LuRu2RhB2 (Cmmm)

LuRu2RhB2 was modelled from YRu2RhB2 (Cmmm; itself a constructed crystal) by replacing Y by Lu.

Our DFT code relaxed the cell in r2SCAN, with our DFT code's soft PAW datasets, plane waves to 500 eV, Gaussian smearing of 0.1 eV. A copy was also relaxed with PBEsol (our DFT code).

Computing times, on virtual CPUs of a shared AMD EPYC server
Method | k-points | One run
r2SCAN (our DFT code) | 8×8×12 | 74 s on 1 CPU
PBEsol (our DFT code) | 8×8×12 | 49 s on 1 CPU
MVS (VASP) | 8×8×12 | not given
revTPSS (VASP) | 8×8×12 | not given
HSE06 (our DFT code) | 7×7×10 | 60 s on 4 CPUs
One run is the wall time to compute the 6-atom cell from scratch, at fixed geometry with those k-points, plus any analysis of its bands, orbitals and charges, which differs between methods.

The plasma energy is the unscreened one, from the bands' slopes on the Fermi surface, which was sampled on a fine grid of its own, and not on the k-mesh. It is not the plasmon's energy, which is shifted by transitions between bands. Among metals that have been measured, Drude fits to optical data mostly come within 10% of such values for simple and noble metals. They are up to about 40% lower for transition metals and their compounds, and lower still for strongly correlated ones. The mean over directions is a root mean square. The product ρλ of resistivity and mean free path follows from the Fermi surface alone, which was sampled on a fine grid of its own, and not on the k-mesh. It assumes one mean free path λ for all electrons, and gives neither ρ nor λ by itself. The smaller it is, the less resistivity a thin film's or wire's surfaces add. As a guide to real films it is rough: among metals that have been measured, fits to resistivity against thickness match it for some, and are larger for most, at times tenfold. The mean over directions is a harmonic one.

Method | Formation energy (eV/atom) | Volume per atom (Å³) | Drude plasma energy (mean over directions), in eV | Resistivity times mean free path, ρλ (mean over directions), in 10⁻¹⁶ Ω m²
r2SCAN | −0.617 | 12.84 | 4.27 | 12.9
PBEsol | −0.574 | 12.66 | 4.18 | 12.5

It has no band gap in r2SCAN, and the states at the Fermi level are mainly Ru d. It has none in HSE06 either.

At 0 K, PBEsol finds an imaginary vibration in a supercell of 96 atoms, which may only come from too few k-points.

data_LuRu2RhB2
_symmetry_space_group_name_H-M 'Cmmm'
_symmetry_Int_Tables_number 65
_cell_length_a 5.518
_cell_length_b 9.316
_cell_length_c 2.998
_cell_angle_alpha 90
_cell_angle_beta 90
_cell_angle_gamma 90
loop_
_atom_site_label
_atom_site_fract_x
_atom_site_fract_y
_atom_site_fract_z
B1 0 0.3264 0
Lu1 0 0 0
Ru1 0.25 0.25 0.5
Rh1 0 0.5 0.5